Relaxed crystal structures

Ca3Y9Al18CrSiO48 (P1), relaxed in r2SCAN+U:
{"group": "P1", "cell": {"a": 10.389, "b": 10.393, "c": 10.396, "alpha": 109.34, "beta": 109.31, "gamma": 109.54}, "sites": [["Ca", "1a", -0.0001, 0, 0.0001], ["Ca", "1a", 0.1276, 0.7471, 0.1309], ["Ca", "1a", 0.5097, 0.3811, 0.6355], ["Y", "1a", 0.0086, 0.3777, 0.1295], ["Y", "1a", 0.1356, 0.2565, 0.6346], ["Y", "1a", 0.2506, 0.8727, 0.8775], ["Y", "1a", 0.256, 0.7535, 0.5049], ["Y", "1a", 0.5066, 0.5015, 0.0057], ["Y", "1a", 0.6301, 0.0046, 0.8789], ["Y", "1a", 0.6364, 0.5094, 0.3852], ["Y", "1a", 0.7571, 0.8831, 0.3868], ["Y", "1a", 0.7628, 0.2593, 0.5153], ["Al", "1a", 0.0057, 0.8775, 0.6312], ["Al", "1a", 0.0076, 0.5038, 0.5074], ["Al", "1a", 0.131, 0.0011, 0.3877], ["Al", "1a", 0.1334, 0.5067, 0.8849], ["Al", "1a", 0.2533, 0.3784, 0.3856], ["Al", "1a", 0.2556, 0.2567, 0.0093], ["Al", "1a", 0.3813, 0.6286, 0.2566], ["Al", "1a", 0.3813, 0.6307, 0.7568], ["Al", "1a", 0.3824, 0.131, 0.7584], ["Al", "1a", 0.5082, 0.0004, 0.5074], ["Al", "1a", 0.5112, 0.8803, 0.132], ["Al", "1a", 0.6317, 0.7542, 0.6323], ["Al", "1a", 0.6322, 0.2546, 0.1301], ["Al", "1a", 0.7552, 0.3794, 0.8817], ["Al", "1a", 0.8791, 0.6268, 0.7559], ["Al", "1a", 0.8832, 0.1298, 0.2605], ["Al", "1a", 0.8839, 0.1299, 0.7604], ["Al", "1a", 0.8861, 0.6273, 0.2563], ["Cr", "1a", 0.3763, 0.127, 0.2573], ["Si", "1a", 0.7569, 0.7555, 0.0076], ["O", "1a", 0.0012, 0.5465, 0.356], ["O", "1a", 0.0597, 0.2274, 0.242], ["O", "1a", 0.0621, 0.2118, 0.9578], ["O", "1a", 0.0808, 0.6496, 0.8737], ["O", "1a", 0.0813, 0.8078, 0.341], ["O", "1a", 0.185, 0.5438, 0.0777], ["O", "1a", 0.1938, 0.0202, 0.2487], ["O", "1a", 0.2018, 0.6489, 0.6585], ["O", "1a", 0.2022, 0.9289, 0.6774], ["O", "1a", 0.2652, 0.529, 0.3395], ["O", "1a", 0.2698, 0.1117, 0.0627], ["O", "1a", 0.2809, 0.1448, 0.5793], ["O", "1a", 0.2868, 0.5131, 0.8405], ["O", "1a", 0.2998, 0.2479, 0.8579], ["O", "1a", 0.3026, 0.4325, 0.5813], ["O", "1a", 0.367, 0.8078, 0.3586], ["O", "1a", 0.3697, 0.9396, 0.1423], ["O", "1a", 0.395, 0.321, 0.3662], ["O", "1a", 0.4051, 0.4495, 0.1611], ["O", "1a", 0.4603, 0.8293, 0.9362], ["O", "1a", 0.464, 0.0124, 0.6592], ["O", "1a", 0.479, 0.1102, 0.9376], ["O", "1a", 0.4797, 0.7477, 0.6764], ["O", "1a", 0.4971, 0.1412, 0.4471], ["O", "1a", 0.503, 0.7288, 0.176], ["O", "1a", 0.5617, 0.3312, 0.844], ["O", "1a", 0.5732, 0.6268, 0.8693], ["O", "1a", 0.5787, 0.2475, 0.2763], ["O", "1a", 0.5825, 0.7111, 0.4368], ["O", "1a", 0.6845, 0.4516, 0.1784], ["O", "1a", 0.6835, 0.6104, 0.6365], ["O", "1a", 0.7031, 0.0332, 0.2797], ["O", "1a", 0.7043, 0.0506, 0.559], ["O", "1a", 0.7671, 0.4271, 0.7365], ["O", "1a", 0.7678, 0.7137, 0.15], ["O", "1a", 0.7783, 0.95, 0.7739], ["O", "1a", 0.7806, 0.205, 0.1376], ["O", "1a", 0.7928, 0.9365, 0.0596], ["O", "1a", 0.7997, 0.2271, 0.8748], ["O", "1a", 0.8606, 0.5099, 0.5543], ["O", "1a", 0.8614, 0.7289, 0.4328], ["O", "1a", 0.884, 0.7396, 0.9539], ["O", "1a", 0.8981, 0.5247, 0.078], ["O", "1a", 0.9629, 0.0301, 0.6398], ["O", "1a", 0.9634, 0.3089, 0.4592], ["O", "1a", 0.9802, 0.0468, 0.3764], ["O", "1a", 0.9834, 0.3099, 0.739], ["O", "1a", 0.9976, 0.8237, 0.7733]]}

CaYCrTcO6 (P21), relaxed in r2SCAN+U:
{"group": "P2_1", "cell": {"a": 5.322, "b": 5.55, "c": 7.65, "beta": 89.9}, "sites": [["Y", "2a", 0.7342, 0.064, -0.0005], ["Ca", "2a", 0.7636, 0.9426, 0.5004], ["Cr", "2a", 0.7532, 0.4997, 0.7477], ["Tc", "2a", 0.247, -0.0007, 0.7463], ["O", "2a", 0.8552, 0.4642, -0.0023], ["O", "2a", 0.6585, 0.5295, 0.5022], ["O", "2a", 0.4519, 0.2974, 0.8096], ["O", "2a", 0.058, 0.6935, 0.7089], ["O", "2a", 0.9392, 0.1962, 0.709], ["O", "2a", 0.5527, 0.7939, 0.8098]]}

Ca2CrRuO6 (P21/c), relaxed in r2SCAN+U:
{"group": "P2_1/n", "cell": {"a": 5.335, "b": 5.446, "c": 7.598, "beta": 89.96}, "sites": [["Ca", "4e", 0.9892, 0.0493, 0.2493], ["Cr", "2c", 0, 0.5, 0], ["Ru", "2b", 0.5, 0, 0], ["O", "4e", 0.0826, 0.4799, 0.2508], ["O", "4e", 0.7033, 0.2921, 0.0433], ["O", "4e", 0.2054, 0.2054, 0.9578]]}

Cr3Rh2O12 (Pbcn), relaxed in r2SCAN+U:
{"group": "Pbcn", "cell": {"a": 12.066, "b": 8.231, "c": 8.242}, "sites": [["Rh", "8d", 0.0858, 0.2495, 0.1075], ["Cr", "8d", 0.1737, 0.1078, 0.4729], ["Cr", "4c", 0, 0.6083, 0.25], ["O", "8d", 0.0989, 0.0132, 0.0916], ["O", "8d", 0.078, 0.4889, 0.1397], ["O", "8d", 0.0816, 0.2256, 0.3544], ["O", "8d", 0.0752, 0.2714, 0.8704], ["O", "8d", 0.248, 0.2717, 0.0899], ["O", "8d", 0.2479, 0.0039, 0.36]]}

NaCr2RhO8 (C2/m), relaxed in r2SCAN+U:
{"group": "C2/m", "cell": {"a": 8.411, "b": 5.506, "c": 6.836, "beta": 90.75}, "sites": [["Rh", "2a", 0, 0, 0], ["Na", "2c", 0, 0, 0.5], ["Cr", "4i", 0.3619, 0, 0.224], ["O", "4i", 0.2303, 0, 0.0446], ["O", "4i", 0.2793, 0, 0.4312], ["O", "8j", 0.4766, 0.2515, 0.2103]]}

Cr3Rh2O12 (R-3), relaxed in r2SCAN+U:
{"group": "R-3", "cell": {"a": 8.662, "c": 22.791}, "sites": [["Rh", "6c", 0, 0, 0.1406], ["Rh", "6c", 0, 0, 0.3537], ["Cr", "18f", 0.2856, 1.0029, 0.251], ["O", "18f", 0.1864, -0.0009, 0.1892], ["O", "18f", 0.2121, 0.0788, 0.3047], ["O", "18f", 0.1661, 0.1882, 0.0873], ["O", "18f", 0.0861, 0.8675, 0.4024]]}

Cr3Rh2O12 (P21/c), relaxed in r2SCAN+U:
{"group": "P2_1/n", "cell": {"a": 8.699, "b": 8.941, "c": 12.106, "beta": 91.02}, "sites": [["Rh", "4e", 0.2459, 0.4672, 0.1199], ["Rh", "4e", 0.753, 0.4679, 0.3844], ["Cr", "4e", 0.1066, 0.116, 0.1434], ["Cr", "4e", 0.6014, 0.119, 0.3513], ["Cr", "4e", 0.0316, 0.2495, 0.4875], ["O", "4e", 0.9223, 0.1116, 0.107], ["O", "4e", 0.1374, 0.9929, 0.2425], ["O", "4e", 0.22, 0.0765, 0.0398], ["O", "4e", 0.1525, 0.2865, 0.1834], ["O", "4e", 0.422, 0.0804, 0.314], ["O", "4e", 0.7211, 1.0251, 0.2723], ["O", "4e", 0.6335, 0.0711, 0.48], ["O", "4e", 0.6186, 0.3028, 0.3363], ["O", "4e", 0.4242, 0.3654, 0.0574], ["O", "4e", 0.9291, 0.3275, 0.3847], ["O", "4e", 0.1759, 0.1615, 0.4304], ["O", "4e", 0.5967, 0.1238, 0.0747]]}

CoCr3RhO12 (P-1), relaxed in r2SCAN+U:
{"group": "P-1", "cell": {"a": 8.549, "b": 8.579, "c": 9.195, "alpha": 89.9, "beta": 62.68, "gamma": 60.19}, "sites": [["Co", "2i", 0.2156, 0.1466, 0.4255], ["Cr", "2i", 0.0021, 0.5336, 0.7533], ["Cr", "2i", 0.2825, 0.9618, 0.7556], ["Cr", "2i", 0.2933, 0.7478, 0.2398], ["Rh", "2i", 0.2019, 0.6514, 0.9504], ["O", "2i", 0.0823, 0.7896, 0.41], ["O", "2i", 0.0998, 0.1658, 0.9166], ["O", "2i", 0.1166, 0.2597, 0.2674], ["O", "2i", 0.1386, 0.3778, 0.5708], ["O", "2i", 0.165, 0.506, 0.8172], ["O", "2i", 0.1875, 0.4951, 0.105], ["O", "2i", 0.2112, 0.8095, 0.796], ["O", "2i", 0.2506, 0.7854, 0.0769], ["O", "2i", 0.2982, 0.0004, 0.5794], ["O", "2i", 0.3508, 0.8912, 0.2716], ["O", "2i", 0.4925, 0.524, 0.1876], ["O", "2i", 0.4942, 0.1169, 0.2601]]}

Cr3Rh2O12 (Pbcn), relaxed in r2SCAN+U:
{"group": "Pbcn", "cell": {"a": 12.072, "b": 8.905, "c": 8.927}, "sites": [["Rh", "8d", 0.3802, 0.2499, 0.4578], ["Cr", "4c", 0, 0.4765, 0.25], ["Cr", "8d", 0.3519, 0.4073, 0.1236], ["O", "8d", 0.1473, 0.0929, 0.1084], ["O", "8d", 0.0533, 0.3764, 0.1146], ["O", "8d", 0.2661, 0.3344, -0.0001], ["O", "8d", 0.3988, 0.0863, 0.3108], ["O", "8d", 0.4751, 0.338, 0.0925], ["O", "8d", 0.3138, 0.3721, 0.2986]]}

AlCr3RhO12 (R-3), relaxed in r2SCAN+U:
{"group": "R-3", "cell": {"a": 8.55, "c": 22.749}, "sites": [["Al", "6c", 0, 0, 0.1417], ["Rh", "6c", 0, 0, 0.3531], ["Cr", "18f", 0.286, 0.0046, 0.2496], ["O", "18f", 0.1765, 0.9953, 0.1896], ["O", "18f", 0.2161, 0.0841, 0.3039], ["O", "18f", 0.1657, 0.1865, 0.0928], ["O", "18f", 0.0868, 0.8672, 0.4022]]}

AlCr6Rh3O24 (R3), relaxed in r2SCAN+U:
{"group": "R3", "cell": {"a": 8.621, "c": 22.741}, "sites": [["Al", "3a", 0, 0, 0.1409], ["Rh", "3a", 0, 0, 0.3535], ["Rh", "3a", 0, 0, 0.8591], ["Rh", "3a", 0, 0, 0.6463], ["Cr", "9b", 0.2814, -0.0003, 0.2499], ["Cr", "9b", 0.7105, 0.9925, 0.7493], ["O", "9b", 0.1756, 0.9955, 0.1895], ["O", "9b", 0.2127, 0.0781, 0.3045], ["O", "9b", 0.1639, 0.1826, 0.0913], ["O", "9b", 0.0809, 0.8626, 0.4022], ["O", "9b", 0.8138, 0.0018, 0.8109], ["O", "9b", 0.7855, 0.9169, 0.6956], ["O", "9b", 0.83, 0.8086, 0.9108], ["O", "9b", 0.9095, 0.1288, 0.5973]]}

AlCr12Rh7O48 (R3), relaxed in r2SCAN+U:
{"group": "R3", "cell": {"a": 8.642, "c": 45.533}, "sites": [["Al", "3a", 0, 0, 0.0707], ["Rh", "3a", 0, 0, 0.1769], ["Rh", "3a", 0, 0, 0.3236], ["Rh", "3a", 0, 0, 0.4296], ["Rh", "3a", 0, 0, 0.5703], ["Rh", "3a", 0, 0, 0.6769], ["Rh", "3a", 0, 0, 0.8228], ["Rh", "3a", 0, 0, 0.9298], ["Cr", "9b", 0.7186, -0.0015, 0.125], ["Cr", "9b", 0.7144, 0.9988, 0.6255], ["Cr", "9b", 0.2896, 0.0071, 0.3749], ["Cr", "9b", 0.2854, 0.0034, 0.8744], ["O", "9b", 0.8242, 0.0032, 0.0949], ["O", "9b", 0.8138, 0.0021, 0.5947], ["O", "9b", 0.7877, 0.9206, 0.1523], ["O", "9b", 0.7876, 0.9228, 0.6525], ["O", "9b", 0.8353, 0.818, 0.046], ["O", "9b", 0.8344, 0.8117, 0.5435], ["O", "9b", 0.9127, 0.1322, 0.2012], ["O", "9b", 0.9208, 0.138, 0.7012], ["O", "9b", 0.1849, 0.9958, 0.4056], ["O", "9b", 0.1874, 1.0013, 0.9054], ["O", "9b", 0.2143, 0.0819, 0.3482], ["O", "9b", 0.2122, 0.0798, 0.8474], ["O", "9b", 0.1707, 0.1892, 0.4555], ["O", "9b", 0.1655, 0.1901, 0.9564], ["O", "9b", 0.0882, 0.8704, 0.299], ["O", "9b", 0.0882, 0.8682, 0.7985]]}

AlCr12Rh7O48 (P1), relaxed in r2SCAN+U:
{"group": "P1", "cell": {"a": 8.683, "b": 8.919, "c": 12.097, "alpha": 89.91, "beta": 90.91, "gamma": 90.15}, "sites": [["Al", "1a", 0.2484, 0.4662, 0.1198], ["Rh", "1a", 0.2545, 0.9683, 0.381], ["Rh", "1a", 0.7529, 0.5338, 0.8796], ["Rh", "1a", 0.7461, 0.0324, 0.6198], ["Rh", "1a", 0.7541, 0.4676, 0.3827], ["Rh", "1a", 0.7483, 0.9677, 0.1158], ["Rh", "1a", 0.2466, 0.5314, 0.6158], ["Rh", "1a", 0.2519, 0.0322, 0.8858], ["Cr", "1a", 0.1057, 0.1211, 0.1439], ["Cr", "1a", 0.3905, 0.6142, 0.354], ["Cr", "1a", 0.8931, 0.8841, 0.8562], ["Cr", "1a", 0.6057, 0.3831, 0.6426], ["Cr", "1a", 0.603, 0.1181, 0.3508], ["Cr", "1a", 0.9032, 0.6205, 0.1461], ["Cr", "1a", 0.3986, 0.8806, 0.6493], ["Cr", "1a", 0.1043, 0.3824, 0.8543], ["Cr", "1a", 0.0328, 0.2498, 0.4878], ["Cr", "1a", 0.4683, 0.747, 0.0132], ["Cr", "1a", 0.968, 0.7509, 0.5128], ["Cr", "1a", 0.5279, 0.2513, 0.9915], ["O", "1a", 0.9215, 0.1154, 0.1065], ["O", "1a", 0.576, 0.6095, 0.3878], ["O", "1a", 0.077, 0.8877, 0.8938], ["O", "1a", 0.4203, 0.3859, 0.6081], ["O", "1a", 0.1356, 1.001, 0.2451], ["O", "1a", 0.3555, 0.4959, 0.2534], ["O", "1a", 0.8641, 0.0079, 0.757], ["O", "1a", 0.6383, 0.5063, 0.7411], ["O", "1a", 0.2195, 0.0761, 0.0415], ["O", "1a", 0.2803, 0.5726, 0.4591], ["O", "1a", 0.7794, 0.9242, 0.9596], ["O", "1a", 0.7171, 0.4227, 0.5375], ["O", "1a", 0.155, 0.2925, 0.1785], ["O", "1a", 0.3436, 0.7858, 0.3152], ["O", "1a", 0.8469, 0.7137, 0.8147], ["O", "1a", 0.6532, 0.2131, 0.6836], ["O", "1a", 0.4237, 0.079, 0.3133], ["O", "1a", 0.0826, 0.5765, 0.1742], ["O", "1a", 0.5778, 0.92, 0.6873], ["O", "1a", 0.9238, 0.4193, 0.8195], ["O", "1a", 0.7234, 0.0226, 0.2729], ["O", "1a", 0.7865, 0.5252, 0.2268], ["O", "1a", 0.2784, 0.9734, 0.7289], ["O", "1a", 0.2207, 0.4781, 0.7731], ["O", "1a", 0.6336, 0.072, 0.4801], ["O", "1a", 0.8643, 0.5755, 0.018], ["O", "1a", 0.3672, 0.9279, 0.5202], ["O", "1a", 0.1445, 0.4285, 0.9821], ["O", "1a", 0.6207, 0.3021, 0.3332], ["O", "1a", 0.8873, 0.8048, 0.1627], ["O", "1a", 0.3827, 0.696, 0.6635], ["O", "1a", 0.1198, 0.1986, 0.8372], ["O", "1a", 0.4161, 0.3618, 0.0626], ["O", "1a", 0.0747, 0.8682, 0.4436], ["O", "1a", 0.5744, 0.6388, 0.9368], ["O", "1a", 0.925, 0.1325, 0.556], ["O", "1a", 0.931, 0.328, 0.3845], ["O", "1a", 0.5745, 0.8222, 0.1151], ["O", "1a", 0.0714, 0.6732, 0.6152], ["O", "1a", 0.4274, 0.1749, 0.8872], ["O", "1a", 0.1803, 0.1642, 0.4325], ["O", "1a", 0.3297, 0.6484, 0.0679], ["O", "1a", 0.8222, 0.837, 0.5699], ["O", "1a", 0.6707, 0.3435, 0.9357], ["O", "1a", 0.5948, 0.1222, 0.0761], ["O", "1a", 0.9039, 0.6242, 0.425], ["O", "1a", 0.3989, 0.8761, 0.9299], ["O", "1a", 0.0939, 0.3765, 0.5767]]}
